Relaxed structures: TaN on amorphous ZrO2

The learned potential PET-MAD made the oxide and the electrode by melting and quenching. DFT then relaxed the atoms toward forces of 0.1 eV/Å.

A periodic stack of oxide and electrode (N53O84Ta52Zr42), relaxed in r2SCAN:
231
Lattice="10.5 0 0 0 10.5 0 0 0 26.123" pbc="T T T"
Zr 3.376 2.719 0.054
Zr 1.111 6.1 0.229
Zr 9.454 9.456 0.636
Zr 10.098 2.428 0.678
O 8.132 7.73 0.775
Zr 6.795 1.179 0.953
O 0.537 4.317 0.953
O 5.209 2.763 1.139
O 3.53 0.348 1.233
O 0.317 0.467 1.196
O 0.281 7.857 1.181
O 5.063 8.177 1.251
O 7.938 2.905 1.353
O 4.791 5.618 1.73
O 7.708 9.986 1.683
Zr 6.637 4.479 1.822
O 2.562 2.697 1.955
O 2.117 6.075 2.102
Zr 7.008 8.112 2.348
O 2.591 8.711 2.401
Zr 1.931 0.16 2.491
O 10.304 2.626 2.741
O 7.52 6.058 2.765
Zr 3.867 7.146 2.765
O 5.933 0.992 2.949
Zr 1.291 4.173 2.997
Zr 4.323 2.456 3.243
Zr 0.885 7.624 3.191
O 10.412 5.791 3.344
O 5.887 3.832 3.62
O 0.474 9.603 3.656
O 8.476 8.265 3.776
O 5.481 7.749 3.9
O 3.138 4.076 4.033
O 8.523 0.557 4.148
O 2.797 1.001 4.066
Zr 8.762 6.276 4.439
O 2.549 7.094 4.439
Zr 9.428 2.443 4.578
O 8.54 4.324 4.772
Zr 6.542 0.692 4.879
O 0.752 3.571 4.905
O 4.818 1.944 5.195
O 10.466 7.567 5.291
Zr 9.608 9.652 5.268
O 7.484 2.304 5.581
O 4.998 9.876 5.561
Zr 6.558 4.138 5.721
O 7 6.285 5.699
O 10.391 1.047 5.769
Zr 5.814 7.996 5.917
Zr 2.604 3.897 5.998
O 7.478 9.399 5.96
Zr 3.424 0.564 6.12
Zr 1.835 7.425 6.34
O 2.033 9.496 6.373
O 4.62 4.32 6.466
O 2.193 2.153 6.844
O 1.62 5.404 6.825
O 4.025 7.46 6.819
N 9.87 9.124 7.646
Ta 0.015 1.754 7.667
N 8.657 0.845 7.807
N 5.733 1.749 7.848
N 7.158 4.091 7.781
Ta 7.752 9.556 8.031
N 3.268 0.353 8.322
N 1.311 7.402 8.422
N 5.77 9.117 8.435
Ta 5.044 3.699 8.454
N 7.833 7.502 8.519
Ta 1.599 9.697 8.457
Ta 4.556 7.56 8.728
Ta 7.593 2.257 8.76
N 0.678 3.21 8.891
N 3.041 4.04 8.855
Ta 1.235 5.237 8.915
N 5.21 5.749 8.865
Ta 7.626 5.617 9.032
Ta 9.83 7.629 9.088
Ta 5.097 0.552 9.227
N 9.677 5.543 9.196
Ta 2.381 2.05 9.434
Ta 9.709 0.144 9.585
N 0.446 9.107 10.225
N 4.309 2.106 10.349
Ta 2.243 7.715 10.287
Ta 3.82 5.268 10.415
Ta 9.99 2.798 10.502
Ta 7.276 8.25 10.635
N 7.949 2.991 10.707
N 1.766 5.588 10.833
N 6.988 6.175 10.822
N 4.277 7.246 11.041
N 5.88 9.975 10.973
Ta 5.921 3.307 11.145
Ta 7.521 0.665 11.254
N 1.704 2.187 11.359
N 9.891 0.957 11.644
Ta 1.396 10.348 11.677
Ta 9.959 8.133 11.978
Ta 4.53 9.03 12.063
N 4.333 4.258 12.184
Ta 8.544 5.643 12.154
N 1.694 8.212 12.226
N 8.155 9.327 12.152
Ta 3.532 2.196 12.344
N 3.391 0.226 12.418
N 9.804 3.85 12.386
N 6.19 1.778 12.495
Ta 5.687 6.258 12.452
N 6.868 4.534 12.775
Ta 1.634 6.118 12.801
Ta 8.063 2.901 13.042
Ta 0.601 2.258 13.137
N 10.191 6.407 13.191
Ta 9.377 10.392 13.525
N 1.012 0.236 13.814
N 1.71 4.114 13.78
Ta 7.204 8.352 13.818
N 5.347 9.566 13.926
Ta 3.755 4.757 14.079
Ta 1.809 8.717 14.136
Ta 6.352 0.884 14.303
N 3.893 2.587 14.373
Ta 10.246 4.6 14.412
N 2.776 6.669 14.408
Ta 3.604 0.253 14.607
Ta 7.312 5.143 14.77
N 5.415 5.923 14.78
Ta 4.51 7.843 14.867
Ta 9.907 7.604 14.996
N 7.787 10.205 15.007
N 7.016 2.86 15.091
N 7.923 7.144 15.419
Ta 8.896 1.807 15.511
N 0.214 2.57 15.47
Ta 2.203 2.936 15.678
N 5.142 0.899 15.941
Ta 0.505 10.357 15.919
N 8.924 4.671 16.028
N 1.198 8.178 16.023
Ta 4.961 2.947 16.213
N 2.341 0.777 16.29
N 3.49 4.52 16.304
Ta 1.97 6.115 16.342
Ta 7.422 8.813 16.792
N 9.432 9.241 16.8
Ta 5.293 5.883 16.998
N 3.738 7.232 16.972
Ta 2.989 9.028 16.958
Ta 7.368 3.617 17.209
Ta 10.459 3.881 17.363
Ta 8.524 6.226 17.373
N 8.942 2.356 17.595
N 0.303 5.887 17.732
Ta 5.498 0.412 17.797
Ta 0.293 8.079 17.817
N 1.598 2.991 17.931
N 6.659 7.162 17.884
Ta 9.184 0.485 18.102
Ta 2.267 1.234 18.266
N 7.359 10.178 18.358
N 0.671 10.256 18.366
N 3.787 10.217 18.476
O 6.941 3.467 19.144
O 4.808 5.59 19.198
O 8.439 5.678 19.553
O 3.484 2.313 19.738
O 5.674 1.079 19.812
O 10.383 3.83 19.831
O 1.01 7.754 19.763
Zr 6.592 6.605 19.944
O 1.942 5.32 20.015
Zr 10.439 6.007 19.986
O 8.649 1.454 20.072
Zr 5.175 3.455 20.141
Zr 8.484 3.448 20.448
Zr 3.207 6.878 20.397
O 1.602 1.09 20.459
Zr 0.876 9.689 20.523
Zr 1.888 3.352 20.649
Zr 7.276 10.468 20.643
Zr 3.886 0.342 20.717
O 6.932 8.472 20.679
O 2.961 9.024 20.794
O 9.397 9.545 20.883
O 6.625 4.809 21.246
O 5.016 7.087 21.305
O 3.679 4.189 21.487
O 5.809 2.521 21.928
O 10.034 6.009 21.944
O 5.484 10.216 22.051
O 2.707 6.625 22.292
O 8.804 3.267 22.434
O 3.24 1.103 22.523
O 1.319 3.684 22.632
O 0.858 8.973 22.581
O 7.849 0.279 22.743
Zr 5.732 8.238 22.789
Zr 9.304 9.326 22.948
O 7.755 7.954 23.135
Zr 6.258 4.228 23.209
Zr 2.995 4.737 23.402
O 10.309 0.672 23.52
Zr 5.186 1.279 23.616
Zr 9.976 4.877 23.581
O 7.883 5.303 23.739
O 4.901 5.693 23.746
O 3.981 8.897 23.704
Zr 2.193 7.967 23.773
Zr 8.65 1.838 23.931
Zr 1.78 0.858 24.01
O 4.305 3.188 24.05
O 1.411 5.951 24.245
O 6.749 2.487 24.369
O 9.674 3.263 24.926
O 5.914 7.758 24.891
O 9.401 8.766 24.914
O 3.683 0.999 24.983
Zr 7.926 6.966 25.025
O 1.921 9.667 25.038
O 9.76 6.052 25.303
O 5.854 0.144 25.53
O 1.481 2.188 25.493
O 3.158 4.744 25.695
O 3.01 7.452 25.728
O 8.689 0.95 25.901
Zr 4.793 6.271 25.862
Zr 4.037 9.525 25.94
O 6.672 5.458 26.089

A periodic stack of oxide and electrode (N53O84Ta52Zr42), relaxed in r2SCAN:
231
Lattice="10.5 0 0 0 10.5 0 0 0 26.7191" pbc="T T T"
Zr 6.965 5.093 0.22
O 8.204 9.321 0.151
O 8.323 6.712 0.266
Zr 1.941 2.899 0.5
O 2.746 1.029 0.746
Zr 9.26 2.742 0.757
O 5.317 1.083 0.898
O 0.347 1.699 1.332
O 0.244 4.284 1.333
O 3.316 6.513 1.308
Zr 9.422 8.299 1.394
O 0.55 6.87 1.48
O 7.956 1.33 1.553
O 0.675 9.429 1.649
Zr 2.391 8.338 1.704
O 8.076 4.057 1.803
O 3.408 3.367 1.891
O 5.857 5.074 1.978
O 3.861 9.711 2.346
Zr 4.072 1.387 2.461
Zr 3.904 5.219 2.748
O 8.915 9.674 2.906
Zr 0.31 0.447 3.015
Zr 0.168 5.555 3.096
O 8.954 7.128 3.053
O 5.856 2.185 3.285
O 2.065 1.282 3.416
Zr 7.542 0.885 3.536
Zr 7.065 4.28 3.54
O 6.321 9.629 3.539
O 2.042 4.996 3.717
O 9.455 1.73 3.81
O 2.433 8.233 3.764
O 4.696 6.974 3.857
Zr 4.454 9.031 4.238
O 5.017 4.41 4.325
O 9.287 4.529 4.309
Zr 7.837 8.418 4.326
O 4.229 0.818 4.631
O 7.205 5.992 4.763
O 7.383 2.59 4.992
O 0.417 6.524 4.973
O 0.721 10.101 5.104
O 8.207 10.298 5.257
Zr 2.274 1.004 5.51
O 0.91 2.857 5.505
Zr 5.334 2.417 5.637
Zr 5.273 6.081 5.648
Zr 9.387 2.651 5.75
Zr 1.808 7.928 5.666
O 6.011 8.132 5.778
Zr 1.933 4.587 6.043
Zr 9.087 5.887 6.03
O 3.148 6.357 6.032
O 8.803 7.942 6.044
O 3.364 2.973 6.127
O 3.331 9.391 6.062
O 5.682 4.274 6.593
O 8.481 4.162 6.809
Zr 9.587 9.748 6.889
O 10.012 1.268 7.091
O 0.28 5.18 7.076
O 0.735 8.321 7.309
N 5.063 1.267 7.438
N 2.326 0.96 7.58
Ta 6.546 8.201 7.731
N 7.26 6.314 7.83
N 7.671 9.816 7.924
N 7.419 2.427 8.238
N 2.444 4.479 8.194
Ta 3.941 10.152 8.186
Ta 3.522 2.666 8.294
Ta 6.824 4.337 8.253
N 4.77 8.182 8.395
Ta 6.629 0.687 8.76
Ta 0.792 1.222 8.823
N 10.29 9.977 8.969
N 10.394 3.05 9.133
N 4.993 4.082 9.112
Ta 0.668 4.862 9.088
N 10.08 6.618 9.358
Ta 0.995 8.322 9.381
Ta 8.216 6.67 9.834
N 2.457 7.051 9.826
N 2.322 2.203 9.852
Ta 8.586 2.618 9.921
Ta 3.522 5.316 9.901
N 2.527 9.755 9.888
N 5.171 10.26 9.997
N 7.83 4.549 10.12
Ta 4.167 8.318 10.369
N 7.814 0.923 10.598
N 5.223 6.365 10.739
Ta 3.682 0.972 10.819
N 1.715 4.63 10.898
Ta 9.535 10.165 10.903
Ta 5.878 4.371 11.041
N 8.155 8.431 11.147
N 4.762 2.619 11.306
Ta 0.668 2.805 11.255
N 0.393 8.362 11.296
Ta 6.697 9.922 11.503
Ta 1.528 6.576 11.858
Ta 1.744 9.944 12.042
Ta 8.705 4.599 12.094
N 5.34 8.456 12.141
N 2.159 1.681 12.333
Ta 3.188 3.677 12.271
N 7.106 3.201 12.445
Ta 6.897 7.007 12.417
N 2.824 8.155 12.504
Ta 4.248 6.531 12.733
Ta 8.554 1.559 12.827
Ta 9.539 7.897 12.831
N 10.203 10.495 12.754
N 10.113 5.923 12.934
Ta 5.621 1.715 13.011
N 10.083 3.095 12.992
N 2.465 5.386 13.407
Ta 4.366 9.665 13.462
Ta 6.27 4.535 13.844
N 4.276 3.083 14.02
N 7.778 7.827 14.217
Ta 2.749 1.563 14.314
N 2.397 10.065 14.341
N 7.091 1.536 14.53
Ta 2.099 8.03 14.574
Ta 7.195 9.95 14.566
Ta 0.059 0.012 14.708
Ta 0.74 5.724 14.695
Ta 0.15 2.904 14.921
Ta 8.443 5.849 14.853
N 3.934 7.009 14.886
Ta 3.653 4.888 15.099
N 5.39 9.297 15.188
Ta 5.996 7.177 15.253
Ta 5.336 2.274 15.679
N 1.692 4.193 15.831
Ta 9.239 8.188 15.772
N 8.804 10.27 15.884
N 0.731 8.942 16.026
N 1.611 1.415 16.096
Ta 8.391 1.811 16.051
N 10.213 6.243 16.465
Ta 2.482 9.883 16.687
N 9.684 3.346 16.819
Ta 6.226 4.721 16.753
N 4.336 3.933 16.901
Ta 3.514 7.136 16.942
N 4.295 0.778 17.103
N 6.795 2.74 17.244
Ta 5.347 9.5 17.253
Ta 3.128 2.469 17.389
Ta 0.652 4.578 17.527
N 5.451 7.386 17.514
Ta 0.78 7.673 17.625
Ta 0.436 1.43 17.74
Ta 7.442 7.076 17.777
Ta 8.143 10.04 17.884
N 9.188 8.275 17.992
N 2.111 6.116 18.053
N 8.965 1.285 18.191
N 7.563 5.194 18.312
Ta 8.366 3.411 18.402
N 1.438 10.334 18.427
Ta 5.606 1.657 18.492
N 1.477 2.892 18.475
N 6.46 10.427 18.93
O 4.168 9.396 19.219
O 0.149 4.977 19.577
O 0.811 7.902 19.689
O 7.407 7.902 19.779
Zr 2.375 9.452 20.122
O 5.675 2.643 20.22
Zr 2.04 5.925 20.173
O 8.519 3.271 20.425
Zr 5.818 8.987 20.427
Zr 9.361 8.022 20.451
O 3.1 4.343 20.737
O 3.187 7.451 20.75
O 9.327 9.946 20.773
O 2.416 0.882 21.031
Zr 3.737 2.546 21.043
O 8.595 6.2 21.33
Zr 9.887 4.608 21.47
Zr 7.019 2.802 21.819
O 5.61 7.223 21.786
O 6.88 10.077 21.833
O 0.832 6.101 21.899
O 4.347 9.651 21.876
O 1.795 9.07 22.365
O 5.259 1.812 22.605
O 5.84 4.257 22.645
Zr 6.988 5.983 22.573
Zr 3.78 7.892 22.699
O 9.507 8.267 22.674
Zr 8.835 10.209 22.744
O 0.322 3.35 22.825
O 8.337 4.188 22.915
Zr 1.928 0.569 23.01
O 2.859 2.603 23.027
O 8.098 1.669 23.075
O 0.009 0.622 23.544
Zr 5.612 10.347 23.458
Zr 0.546 7.402 23.681
Zr 1.891 4.053 24.241
O 2.531 7.26 24.195
O 5.146 8.396 24.15
O 3.344 0.038 24.31
Zr 9.336 2.916 24.263
O 3.788 5.016 24.297
O 0.242 5.454 24.327
O 7.516 6.669 24.263
Zr 4.842 3.139 24.361
O 7.459 9.771 24.381
O 5.551 1.141 25.096
O 0.56 2.974 25.534
O 3.171 2.844 25.561
O 10.495 7.652 25.603
Zr 6.984 8.063 25.618
O 6.156 3.8 25.666
O 8.553 1.74 25.79
Zr 3.571 6.554 25.891
O 8.86 4.307 25.983
O 1.991 5.16 26.197
Zr 10.409 5.736 26.348
O 5.589 6.537 26.274
Zr 3.99 10.48 26.275
O 3.083 8.586 26.515
O 5.709 9.39 26.503
Zr 7.047 0.535 26.584

A periodic stack of oxide and electrode (N53O84Ta52Zr42), relaxed in r2SCAN:
231
Lattice="10.5 0 0 0 10.5 0 0 0 26.9664" pbc="T T T"
Zr 7.393 9.437 0.049
Zr 4.466 0.684 0.113
O 2.811 2.188 0.073
O 5.372 5.464 0.061
O 5.404 2.577 0.157
Zr 7.514 2.158 0.308
O 9.434 3.188 0.251
Zr 3.688 4.16 0.261
O 1.419 8.225 0.475
O 0.705 0.799 0.609
O 8.635 0.513 0.759
O 9.357 8.71 0.775
O 2.671 5.775 1.107
O 7.661 5.955 1.095
O 3.077 10.195 1.089
O 6.197 0.249 1.258
O 10.422 5.832 1.512
O 1.248 3.39 1.715
Zr 5.668 6.674 1.653
O 6.991 8.306 1.881
O 4.368 8.141 1.966
Zr 2.188 1.488 2.099
O 7.384 2.991 2.175
Zr 9.655 3.828 2.209
Zr 8.902 7.126 2.327
Zr 2.339 8.533 2.274
O 4.259 1.329 2.414
O 3.953 3.912 2.369
Zr 9.757 10.368 2.402
O 1.311 10.315 2.945
O 9.96 1.895 2.995
Zr 2.191 4.906 3.038
Zr 5.364 9.836 2.976
Zr 5.567 2.705 3.148
O 10.421 8.34 3.151
O 8.615 5.209 3.256
O 5.746 5.984 3.482
O 2.251 6.867 3.585
O 3.548 9.608 3.865
O 0.348 4.309 4.038
O 8.645 10.068 3.994
O 6.111 0.915 4.176
O 2.085 2.023 4.174
O 8.428 7.286 4.467
O 6.151 8.841 4.576
Zr 0.051 2.286 4.985
O 5.268 3.365 4.975
Zr 2.322 0.051 5.137
O 2.775 4.799 5.101
Zr 9.232 5.355 5.148
Zr 6.291 6.903 5.125
Zr 9.932 8.81 5.156
O 0.21 0.317 5.41
O 8.836 3.3 5.421
O 1.565 8.7 5.664
Zr 2.374 6.742 5.786
O 0.078 6.714 5.946
Zr 6.826 10.37 5.875
O 7.35 5.382 6.028
O 4.416 7.201 5.973
O 3.493 1.08 6.315
Zr 3.358 3.082 6.255
Zr 6.878 3.313 6.446
O 8.347 9.073 6.547
O 1.212 2.69 6.632
O 7.39 1.443 7.006
O 5.042 3.352 7.475
N 5.706 9.591 7.535
N 2.355 6.781 7.913
Ta 4.639 7.74 7.946
Ta 0.136 6.782 8.114
N 0.149 4.826 8.236
Ta 7.42 8.569 8.293
Ta 0.419 2.76 8.483
N 9.891 1 8.591
Ta 8.526 4.716 8.586
N 8.448 6.832 8.592
N 4.926 5.856 8.721
Ta 3.149 5.037 8.966
N 3.607 8.95 9.156
Ta 8.097 1.777 9.284
Ta 5.843 3.849 9.283
N 0.287 8.544 9.384
N 6.043 1.762 9.559
Ta 5.214 10.262 9.555
N 7.366 9.994 9.665
Ta 6.554 6.47 9.839
Ta 2.127 7.827 9.847
N 9.533 3.345 10.008
Ta 10.205 10.365 10.216
N 3.914 3.687 10.268
N 3.767 1.025 10.387
Ta 0.475 5.035 10.402
Ta 9.387 7.277 10.512
Ta 2.254 2.418 10.568
N 2.355 5.935 10.57
N 8.736 1.105 11.121
Ta 8.313 4.434 11.237
N 1.175 0.539 11.316
Ta 5.114 2.215 11.475
N 5.003 6.339 11.46
N 7.712 6.543 11.58
N 5.276 9.482 11.563
Ta 7.45 10.051 11.72
N 9.36 9.05 11.808
N 1.371 3.784 11.932
N 2.338 8.415 11.859
Ta 3.096 10.321 11.856
Ta 10.298 2.295 12.012
Ta 3.188 4.975 12.245
N 10.496 6.48 12.199
N 6.476 1.13 12.604
Ta 4.241 7.73 12.609
N 4.842 3.769 12.788
Ta 6.147 5.461 12.819
Ta 7.864 2.485 13.202
Ta 8.782 7.467 13.245
N 8.139 4.663 13.312
Ta 0.238 10.164 13.291
Ta 10.47 4.781 13.38
Ta 1.501 7.312 13.479
Ta 5.318 10.168 13.602
N 7.284 9.006 13.691
N 0.765 1.59 13.768
N 2.034 5.289 14.022
Ta 2.569 0.882 14.442
N 10.137 8.478 14.494
N 4.457 8.415 14.704
Ta 4.88 3.461 14.789
Ta 6.335 7.438 14.785
Ta 9.655 1.976 15.045
N 2.955 2.815 15.006
N 5.888 5.274 14.999
Ta 3.566 6.375 15.018
N 4.905 0.967 15.168
Ta 7.904 4.407 15.32
Ta 8.571 9.911 15.253
N 10.223 4.435 15.431
N 8.171 6.637 15.362
N 1.758 7.372 15.579
Ta 10.178 6.685 15.758
Ta 1.041 9.257 15.948
Ta 1.81 4.161 16.017
Ta 6.695 1.541 16.287
N 2.794 10.384 16.31
Ta 4.808 9.421 16.468
N 6.856 9.87 16.479
N 8.379 2.856 16.697
Ta 3.646 1.891 16.832
N 5.731 7.306 16.871
N 9.758 9.812 16.89
N 5.283 3.024 16.954
Ta 5.096 5.128 16.964
N 3.11 5.451 17.117
Ta 7.603 6.807 17.389
Ta 9.835 4.292 17.486
Ta 1.602 6.621 17.738
N 7.059 4.958 17.809
Ta 9.297 1.075 17.949
N 9.995 6.23 18.012
N 1.39 8.599 18.124
Ta 9.795 8.38 18.224
N 7.217 1.23 18.419
Ta 2.694 10.128 18.422
N 4.646 9.515 18.627
Ta 6.682 9.804 18.596
N 2.994 1.605 18.659
Ta 1.26 2.573 18.705
Ta 7.613 3.188 18.721
N 0.623 0.681 18.907
N 7.798 8.079 18.959
N 9.575 2.897 19.058
O 1.747 6.326 19.846
O 4.299 4.537 20.239
O 1.522 3.291 20.45
O 10.143 8.205 20.376
O 2.413 9.756 20.466
O 7.002 3.573 20.574
O 6.603 9.685 20.713
Zr 0.419 10.185 20.686
O 4.775 1.21 20.8
Zr 4.492 9.723 20.754
Zr 3.368 6.018 21.067
Zr 8.073 8.432 21.155
Zr 5.031 3.014 21.33
O 4.631 7.583 21.285
Zr 0.367 6.545 21.428
O 9.751 4.811 21.489
O 7.147 6.397 21.459
O 1.081 1.113 22.146
Zr 0.5 3.203 22.118
O 9.193 10.151 22.111
Zr 7.848 4.592 22.173
O 1.633 5.03 22.401
O 1.834 7.638 22.372
O 9.389 7.31 22.626
O 3.699 2.743 22.914
O 9.064 2.681 22.858
O 4.165 5.557 22.922
O 3.82 10.033 22.893
O 6.217 3.637 22.982
Zr 5.756 6.878 22.998
O 6.964 8.589 23.223
O 6.604 0.989 23.292
Zr 2.623 1.096 23.508
Zr 8.621 0.839 23.652
O 7.357 5.849 23.986
O 1.419 2.869 24.116
Zr 2.464 8.23 24.126
Zr 2.715 4.579 24.151
O 4.528 8.002 24.191
Zr 5.527 9.88 24.224
Zr 8.866 7.578 24.535
Zr 5.752 2.586 24.667
O 1.876 10.114 24.861
O 4.322 1.05 24.956
O 2.42 6.446 25.049
O 0.391 7.993 25.093
O 10.145 1.19 25.192
O 4.278 3.947 25.214
O 8.807 9.564 25.154
O 7.302 3.531 25.634
O 6.997 0.897 25.662
O 9.463 5.976 25.765
O 7.275 7.592 25.934
O 1.684 4.39 26.119
Zr 7.398 5.508 26.157
O 5.38 9.475 26.189
Zr 0.155 9.813 26.179
Zr 0.703 2.535 26.369
Zr 0.922 6.381 26.681

A periodic stack of oxide and electrode (N53O84Ta52Zr42), relaxed in r2SCAN:
231
Lattice="10.5 0 0 0 10.5 0 0 0 26.3194" pbc="T T T"
O 5.955 3.786 0.135
Zr 7.713 5.323 0.13
Zr 7.157 8.781 0.127
O 7.978 0.165 0.233
O 8.449 3.037 0.159
Zr 6.63 1.722 0.407
O 2.572 5.625 0.584
Zr 3.923 9.799 0.734
O 10.36 1.499 1.075
Zr 4.338 4.709 1.061
O 0.096 4.118 1.202
O 8.385 7.341 1.151
O 10.257 9.286 1.356
O 2.597 0.704 1.481
O 5.759 8.957 1.742
O 0.402 6.812 1.844
O 5.124 0.959 1.904
O 2.81 3.543 1.964
O 7.856 4.637 2.099
O 5.305 6.096 2.163
O 3.149 8.631 2.193
O 7.506 1.701 2.333
Zr 9.139 2.943 2.316
Zr 1.458 5.135 2.339
Zr 0.851 0.196 2.442
O 5.14 3.565 2.785
Zr 9.317 7.77 2.936
Zr 3.671 1.981 3.01
Zr 4.527 7.726 3.292
Zr 6.53 0.118 3.377
O 8.303 9.483 3.414
Zr 6.408 4.835 3.643
O 10.048 1.37 3.663
O 0.085 3.929 3.677
O 2.792 6.182 3.74
O 0.323 9.175 3.91
O 2.067 1.06 3.952
O 7.85 6.575 4.024
O 10.424 6.619 4.395
O 5.907 8.861 4.42
O 4.907 0.909 4.547
O 7.991 3.687 4.506
O 2.753 3.374 4.724
O 5.244 6.277 4.869
Zr 0.883 2.418 4.973
Zr 1.614 7.773 4.98
O 3.418 8.7 5.013
O 7.637 0.908 5.066
Zr 9.332 5.114 5.162
Zr 9.368 10.256 5.153
O 5.516 3.861 5.495
Zr 3.646 4.89 5.618
Zr 6.793 7.441 5.784
Zr 6.863 2.519 6.133
O 0.058 1.007 6.221
O 0.22 4.066 6.225
Zr 4.421 10.181 6.175
O 8.203 8.965 6.256
O 2.115 6.181 6.373
O 8.13 6.003 6.539
N 0.927 8.839 6.592
O 5.622 8.526 7.125
N 2.899 0.51 7.293
O 5.777 1.084 7.268
N 7.941 3.434 7.593
N 3.168 4.093 7.617
Ta 1.136 4.618 7.94
Ta 0.912 10.235 7.926
Ta 1.724 7.488 7.984
Ta 7.53 9.306 8.185
Ta 3.02 2.167 8.413
Ta 7.635 5.318 8.394
N 0.94 2.431 8.455
N 0.182 6.407 8.549
N 9.487 9.976 8.547
N 3.518 6.989 8.841
N 7.702 7.473 8.858
Ta 9.372 2.824 8.998
Ta 5.413 7.616 9.232
N 5.741 9.662 9.299
Ta 5.955 1.166 9.37
N 4.776 2.887 9.431
N 1.54 9.026 9.449
Ta 3.787 4.934 9.475
N 5.995 5.519 9.696
Ta 9.843 8.151 9.753
N 1.751 4.705 9.94
Ta 10.063 5.159 10.238
Ta 8.517 0.336 10.292
N 7.5 2.207 10.298
Ta 1.214 2.79 10.555
N 9.996 1.685 10.73
Ta 2.688 7.846 10.673
Ta 6.133 3.763 10.892
Ta 7.631 6.619 10.866
Ta 4.934 9.635 11.221
Ta 3.784 2 11.315
N 0.84 6.975 11.252
N 8.122 4.7 11.414
N 6.26 8.057 11.408
N 9.747 9.431 11.384
N 4.005 4.221 11.488
Ta 2.2 5.312 11.935
N 0.376 4.198 11.964
Ta 8.726 2.849 12.151
N 1.778 1.75 12.306
Ta 0.086 0.531 12.449
Ta 7.703 9.215 12.352
N 4.034 0.337 12.611
N 3.093 7.02 12.748
Ta 10.412 7.938 12.72
N 8.219 0.797 12.763
N 8.517 7.154 12.795
Ta 5.296 7.182 13.001
Ta 6.009 1.169 13.162
N 6.741 3.136 13.272
Ta 7.403 5.223 13.333
Ta 4.713 4.104 13.447
Ta 3.347 8.94 13.509
N 1.23 9.478 13.481
Ta 0.67 3.208 13.746
N 2.494 4.488 13.829
N 9.191 3.814 14.009
Ta 2.397 0.88 14.12
N 4.081 2.339 14.281
N 0.654 6.658 14.326
N 0.186 1.227 14.378
Ta 8.118 7.718 14.742
Ta 2.656 6.416 14.791
Ta 8.596 0.189 14.918
N 4.388 7.723 14.97
N 6.539 0.608 15.126
N 7.926 5.63 15.304
Ta 7.455 3.462 15.377
Ta 0.69 8.565 15.38
Ta 9.996 5.299 15.459
Ta 5.917 9.072 15.482
Ta 2.976 3.548 15.654
Ta 5.477 5.848 15.691
N 0.777 3.561 15.847
Ta 4.696 1.211 15.88
N 2.502 1.144 16.155
N 8.664 1.954 16.248
N 9.657 7.312 16.298
Ta 0.207 1.418 16.386
N 10.024 10.049 16.494
N 1.939 7.503 16.7
N 6.833 7.684 16.712
Ta 3.324 9.128 16.882
N 6.636 4.53 17.019
Ta 7.028 1.064 17.259
Ta 8.473 8.95 17.297
Ta 7.967 6.05 17.474
N 9.759 5.113 17.591
Ta 5.106 3.559 17.71
Ta 3.142 6.072 17.659
Ta 0.93 4.005 17.837
N 5.053 1.552 17.946
N 3.007 3.913 17.9
Ta 0.302 6.865 18.011
Ta 3.006 1.487 18.078
N 0.91 1.929 18.297
N 4.138 7.59 18.368
N 7.332 9.925 18.601
N 3.243 10.055 18.674
N 8.875 7.526 18.808
Ta 5.335 9.216 18.884
O 7.547 2.121 19.09
O 7.352 5.488 19.316
O 5.338 3.766 19.755
O 0.356 3.954 19.851
O 9.964 0.216 19.962
O 3.022 1.932 20.073
O 0.63 7.158 20.081
O 6.095 7.841 20.188
O 5.555 0.141 20.297
Zr 7.757 0.395 20.352
Zr 0.577 1.929 20.416
Zr 7.39 3.715 20.384
O 3.195 5.469 20.741
Zr 7.898 7.036 20.658
Zr 3.572 10.438 20.938
Zr 1.189 5.346 21.017
Zr 0.422 9.183 20.985
Zr 3.911 3.393 21.215
Zr 4.233 7.375 21.153
O 8.672 9.017 21.191
O 8.893 2.221 21.268
O 8.632 5.11 21.439
O 2.465 8.633 21.408
O 1.488 0.432 21.511
O 1.791 3.176 21.905
O 6.474 3.303 22.21
O 7.172 0.303 22.433
O 4.213 1.574 22.373
O 5.662 6.521 22.394
O 4.637 9.174 22.581
O 0.624 5.657 22.87
O 8.3 7.205 22.877
O 0.202 8.948 22.954
O 3.77 4.14 23.137
Zr 8.147 2.103 23.179
O 3.302 7.027 23.261
Zr 8.462 9.213 23.258
Zr 9.131 5.458 23.424
Zr 5.199 0.244 23.816
Zr 2.502 2.185 23.82
Zr 2.214 8.781 23.85
O 9.523 3.411 23.866
O 9.128 0.546 24.046
O 3.044 0.145 24.099
Zr 5.501 3.778 24.215
Zr 5.287 7.338 24.165
O 6.62 9.021 24.337
O 7.309 4.819 24.41
O 6.584 1.935 24.519
Zr 2.562 5.574 24.577
O 1.663 3.852 24.866
O 1.364 7.103 24.915
O 0.827 1.523 24.962
O 4.106 2.418 25.009
O 4.525 5.476 25.191
O 9.063 8.667 25.284
O 3.922 8.503 25.379
O 9.537 5.729 25.539
O 1.157 9.366 25.635
Zr 10.449 3.194 25.734
Zr 10.058 0.086 25.832
O 6.524 6.915 25.82
O 5.467 0.109 25.901
Zr 0.026 7.594 26.311
